Relaxed structures: Fm-3m PbF2(111) on Pnma SnSe(100)

4 cells of PbF2(111) on 3 of SnSe(100), with [10-1] along [010]; the film is strained by −1.3% and −4.2% in the plane and +3.3% along its normal. The learned potential PET-MAD placed the film on the substrate, for up to three pairs of terminations. DFT then relaxed up to 6 Å on each side of the interface, with the rest of the substrate held and the rest of the film rigid, and the same atoms of each slab alone.

The interface (48 F, 24 Pb, 24 Se and 24 Sn atoms), relaxed in r2SCAN+rVV10:
120
Lattice="4.1122 0 0 0 13.8242 0 0 0 56" pbc="T T F"
Sn 3.068 4.126 6.879
Sn 3.068 8.734 6.879
Sn 3.068 13.342 6.879
Se 1.012 2.27 7.184
Se 1.012 6.878 7.184
Se 1.012 11.486 7.184
Se 3.067 4.575 9.581
Se 3.067 9.184 9.581
Se 3.067 13.792 9.581
Sn 1.01 1.81 9.883
Sn 1.01 6.418 9.883
Sn 1.01 11.026 9.883
Sn 3.084 2.869 12.643
Sn 3.084 7.477 12.643
Sn 3.084 12.085 12.643
Se 1.028 0.089 12.978
Se 1.028 4.697 12.978
Se 1.028 9.305 12.978
Se 3.084 2.393 15.367
Se 3.084 7.001 15.367
Se 3.084 11.609 15.367
Sn 1.028 0.565 15.703
Sn 1.028 5.173 15.703
Sn 1.028 9.781 15.703
Sn 3.084 4.043 18.386
Sn 3.084 8.651 18.386
Sn 3.084 13.259 18.386
Se 1.028 2.216 18.721
Se 1.028 6.824 18.721
Se 1.028 11.432 18.721
Se 3.084 4.519 21.11
Se 3.084 9.128 21.11
Se 3.084 13.736 21.11
Sn 1.028 1.739 21.446
Sn 1.028 6.347 21.446
Sn 1.028 10.955 21.446
Sn 3.089 7.467 24.052
Sn 3.095 2.721 24.255
Sn 3.094 11.97 24.312
Se 1.034 9.307 24.375
Se 1.038 4.579 24.474
Se 1.038 0.017 24.602
Se 3.086 6.972 26.744
Se 3.099 2.337 27
Se 3.091 11.485 27.017
Sn 1.028 5.15 27.099
Sn 1.039 9.591 27.15
Sn 1.044 0.472 27.277
F 1.104 10.165 29.813
F 1.101 3.223 29.933
F 3.155 13.624 29.889
F 3.165 6.678 29.982
Pb 1.104 12.488 30.64
Pb 3.156 2.106 30.655
Pb 1.107 5.541 30.709
Pb 3.159 8.997 30.696
F 1.101 0.941 31.64
F 1.104 7.92 31.637
F 3.158 11.325 31.627
F 3.163 4.409 31.66
F 3.16 2.067 33.192
F 1.106 5.543 33.198
F 3.161 8.975 33.17
F 1.102 12.428 33.181
Pb 1.105 0.933 34.142
Pb 3.16 11.316 34.14
Pb 3.162 4.384 34.166
Pb 1.105 7.856 34.17
F 1.105 3.262 35.075
F 3.161 6.718 35.075
F 1.105 10.174 35.075
F 3.161 13.63 35.075
F 1.108 0.918 36.751
F 3.164 4.374 36.751
F 1.108 7.83 36.751
F 3.164 11.286 36.751
Pb 1.107 3.244 37.675
Pb 3.163 6.7 37.675
Pb 1.107 10.156 37.675
Pb 3.163 13.612 37.675
F 3.161 2.11 38.592
F 1.105 5.566 38.592
F 3.161 9.022 38.592
F 1.105 12.478 38.592
F 1.108 3.222 40.267
F 3.164 6.678 40.267
F 1.108 10.134 40.267
F 3.164 13.59 40.267
Pb 3.163 2.092 41.191
Pb 1.107 5.548 41.191
Pb 3.163 9.004 41.191
Pb 1.107 12.46 41.191
F 1.105 0.958 42.108
F 3.161 4.414 42.108
F 1.105 7.87 42.108
F 3.161 11.326 42.108
F 3.164 2.07 43.783
F 1.108 5.526 43.783
F 3.164 8.982 43.783
F 1.108 12.438 43.783
Pb 1.106 0.94 44.725
Pb 3.162 4.396 44.725
Pb 1.106 7.852 44.725
Pb 3.162 11.308 44.725
F 1.11 3.264 45.692
F 3.166 6.72 45.692
F 1.11 10.176 45.692
F 3.166 13.632 45.692
F 1.114 0.915 47.242
F 3.17 4.371 47.242
F 1.114 7.827 47.242
F 3.17 11.283 47.242
Pb 1.11 3.244 48.226
Pb 3.166 6.7 48.226
Pb 1.11 10.156 48.226
Pb 3.166 13.612 48.226
F 3.17 2.1 49.029
F 1.114 5.556 49.029
F 3.17 9.012 49.029
F 1.114 12.468 49.029

The strained slab of Fm-3m PbF2(111) alone (48 F and 24 Pb atoms), relaxed in r2SCAN+rVV10:
72
Lattice="4.1122 0 0 0 13.8242 0 0 0 33.6" pbc="T T F"
F 1.117 3.216 7.24
F 3.173 6.675 7.241
F 1.118 10.131 7.242
F 3.173 13.584 7.24
Pb 3.172 2.076 8.038
Pb 1.115 5.533 8.037
Pb 3.172 8.991 8.038
Pb 1.115 12.446 8.038
F 1.116 0.947 9.007
F 3.171 4.404 9.006
F 1.117 7.86 9.007
F 3.171 11.315 9.007
F 3.171 2.052 10.543
F 1.116 5.509 10.54
F 3.171 8.965 10.541
F 1.115 12.42 10.542
Pb 1.116 0.923 11.518
Pb 3.172 4.379 11.517
Pb 1.116 7.835 11.517
Pb 3.172 11.29 11.518
F 1.117 3.248 12.444
F 3.173 6.704 12.444
F 1.117 10.16 12.444
F 3.173 13.616 12.444
F 1.119 0.904 14.119
F 3.175 4.36 14.119
F 1.119 7.816 14.119
F 3.175 11.273 14.119
Pb 1.118 3.23 15.043
Pb 3.174 6.686 15.043
Pb 1.118 10.142 15.043
Pb 3.174 13.598 15.043
F 3.173 2.096 15.96
F 1.117 5.552 15.96
F 3.173 9.008 15.96
F 1.117 12.464 15.96
F 1.119 3.208 17.636
F 3.175 6.664 17.636
F 1.119 10.12 17.636
F 3.175 13.576 17.636
Pb 3.174 2.078 18.56
Pb 1.118 5.534 18.56
Pb 3.174 8.99 18.56
Pb 1.118 12.446 18.56
F 1.117 0.944 19.477
F 3.173 4.4 19.477
F 1.117 7.856 19.477
F 3.173 11.312 19.477
F 3.175 2.056 21.152
F 1.119 5.512 21.152
F 3.175 8.968 21.152
F 1.119 12.424 21.152
Pb 1.117 0.926 22.094
Pb 3.173 4.382 22.094
Pb 1.117 7.838 22.094
Pb 3.173 11.294 22.094
F 1.121 3.25 23.061
F 3.177 6.706 23.061
F 1.121 10.162 23.061
F 3.177 13.618 23.061
F 1.125 0.901 24.611
F 3.181 4.357 24.611
F 1.125 7.813 24.611
F 3.181 11.269 24.611
Pb 1.122 3.23 25.595
Pb 3.178 6.686 25.595
Pb 1.122 10.142 25.595
Pb 3.178 13.598 25.595
F 3.182 2.086 26.398
F 1.126 5.542 26.398
F 3.182 8.998 26.398
F 1.126 12.454 26.398
